Relaxed structures: InP/In0.5625Al0.4375As0.5P0.5 on AlAs0.9375Sb0.0625(110)

Each layer is strained to the substrate's lattice, and an alloy is one quasirandom cell.

Bulk InP, strained in its (110) plane (InP), relaxed in r2SCAN+rVV10:
{"group": "Imm2", "cell": {"a": 4.028, "b": 4.268, "c": 5.697}, "sites": [["In", "2a", 0, 0, 0.0056], ["P", "2b", 0, 0.5, 0.2444]]}

Bulk In0.5625Al0.4375As0.5P0.5, strained in its (110) plane (7 Al, 8 As, 9 In and 8 P atoms), relaxed in r2SCAN+rVV10:
32
Lattice="8.0568 0 0 0 11.394 0 0 0 8.2866" pbc="T T T"
P 2.036 4.171 0.915
In 0.036 5.713 0.944
As 6.019 9.842 0.925
In 3.95 11.365 0.949
P 6.026 4.286 1.015
In 3.992 5.77 0.999
P 2.05 9.729 1.026
In 0.085 11.313 0.998
In 6.029 2.887 3.107
As 0.11 7.171 3.094
Al 2.077 8.567 3.103
As 0.019 1.319 3.197
As 4.016 1.287 3.191
In 2.037 2.935 3.155
P 3.896 7.084 3.206
In 5.968 8.545 3.176
As 5.935 4.427 5.19
Al 3.944 5.808 5.215
As 2.026 9.919 5.195
Al 0.039 11.355 5.214
P 2.135 4.304 5.312
In 0.085 5.766 5.258
As 6.029 10.046 5.322
Al 3.985 11.392 5.258
P 4.008 7.201 7.149
As 0.123 1.438 7.151
P 3.903 1.41 7.152
In 5.984 2.837 7.239
Al 2.08 2.885 7.211
Al 6.019 8.491 7.208
P 0.01 7.294 7.252
Al 2.031 8.534 7.259

A superlattice of the two layers (14 Al, 16 As, 50 In and 48 P atoms), relaxed in r2SCAN:
128
Lattice="8.0568 0 0 0 11.394 0 0 0 33.6437" pbc="T T T"
P 2.024 4.191 0.929
In 0.021 5.725 1.031
In 4.012 5.743 0.986
P 2.027 9.844 0.973
P 6.025 9.877 0.98
In 0.015 11.351 1.016
In 4.008 11.381 1.013
P 6.037 4.262 1.065
P 0 1.348 3.135
P 4.028 1.359 3.137
In 2.012 2.852 3.1
In 6.041 8.543 3.14
In 6.045 2.851 3.162
P 0.004 7.053 3.181
P 4.025 7.052 3.154
In 2.015 8.541 3.152
In 0.001 0.007 5.284
In 4.028 0.005 5.278
P 2.013 4.193 5.255
P 6.044 4.199 5.302
In 0.003 5.687 5.3
In 4.027 5.684 5.283
P 2.015 9.912 5.281
P 6.043 9.909 5.27
P 0.001 1.358 7.424
P 4.028 1.358 7.416
In 2.015 2.847 7.404
In 6.042 2.844 7.435
P 0.002 7.059 7.42
P 4.027 7.052 7.415
In 2.017 8.547 7.418
In 6.041 8.543 7.402
P 2.016 4.208 9.542
In 0.003 5.699 9.549
P 6.042 9.904 9.535
In 4.027 11.39 9.548
P 6.043 4.213 9.562
In 4.027 5.702 9.558
P 2.016 9.898 9.562
In 0.003 11.388 9.555
P 0.001 1.355 11.691
P 4.029 1.356 11.681
In 2.015 2.841 11.675
In 6.043 2.844 11.69
P 0 7.065 11.675
P 4.03 7.057 11.7
In 2.017 8.549 11.709
In 6.041 8.551 11.671
In 0.004 0.014 13.84
In 4.026 0.008 13.823
P 2.013 4.198 13.812
P 6.047 4.195 13.829
In 0.003 5.684 13.788
In 4.028 5.679 13.828
P 6.044 9.919 13.798
P 2.014 9.913 13.852
P 0.015 7.048 15.909
In 6.042 8.505 15.889
P 0.012 1.365 15.988
P 4.017 1.381 15.951
In 2.012 2.874 15.97
In 6.044 2.856 15.982
P 4.018 7.041 15.965
In 2.019 8.545 15.987
In 3.973 0.017 18.071
P 2.023 4.223 18.126
P 6.028 4.265 18.085
In 0.014 5.717 18.052
As 6.035 9.896 18.076
In 0.07 11.384 18.117
In 4.007 5.759 18.154
P 2.039 9.826 18.191
In 6.027 2.914 20.212
As 0.105 7.211 20.183
Al 2.074 8.607 20.224
As 4.018 1.318 20.325
As 0.019 1.361 20.333
In 2.04 2.962 20.328
P 3.896 7.123 20.328
In 5.968 8.578 20.309
As 5.931 4.468 22.289
Al 3.945 5.853 22.34
As 2.024 9.946 22.321
Al 0.038 11.381 22.336
Al 3.984 0.024 22.386
In 0.083 5.805 22.358
P 2.137 4.354 22.461
As 6.028 10.078 22.456
P 3.901 1.444 24.275
As 0.125 1.472 24.267
Al 2.079 2.921 24.345
In 5.985 2.87 24.339
P 4.011 7.239 24.275
Al 6.022 8.525 24.341
P 0.01 7.322 24.368
Al 2.029 8.565 24.381
P 2.034 4.205 26.332
As 6.018 9.871 26.348
In 3.953 0.007 26.36
P 6.025 4.312 26.41
In 0.031 5.745 26.354
In 3.994 5.799 26.403
P 2.047 9.767 26.425
In 0.08 11.348 26.4
In 6.029 2.925 28.511
As 0.11 7.197 28.513
Al 2.074 8.595 28.49
As 4.017 1.321 28.604
As 0.018 1.354 28.599
In 2.037 2.97 28.569
P 3.894 7.118 28.603
In 5.969 8.572 28.601
As 5.93 4.474 30.591
Al 3.945 5.858 30.617
As 2.025 9.944 30.572
Al 0.037 11.377 30.604
Al 3.985 0.021 30.665
P 2.138 4.347 30.72
In 0.081 5.808 30.694
As 6.029 10.072 30.748
As 0.117 1.467 32.527
P 3.91 1.425 32.562
Al 2.082 2.902 32.599
In 5.984 2.858 32.616
P 4.017 7.249 32.552
Al 2.026 8.569 32.635
P 0.002 7.331 32.705
Al 6.022 8.561 32.675
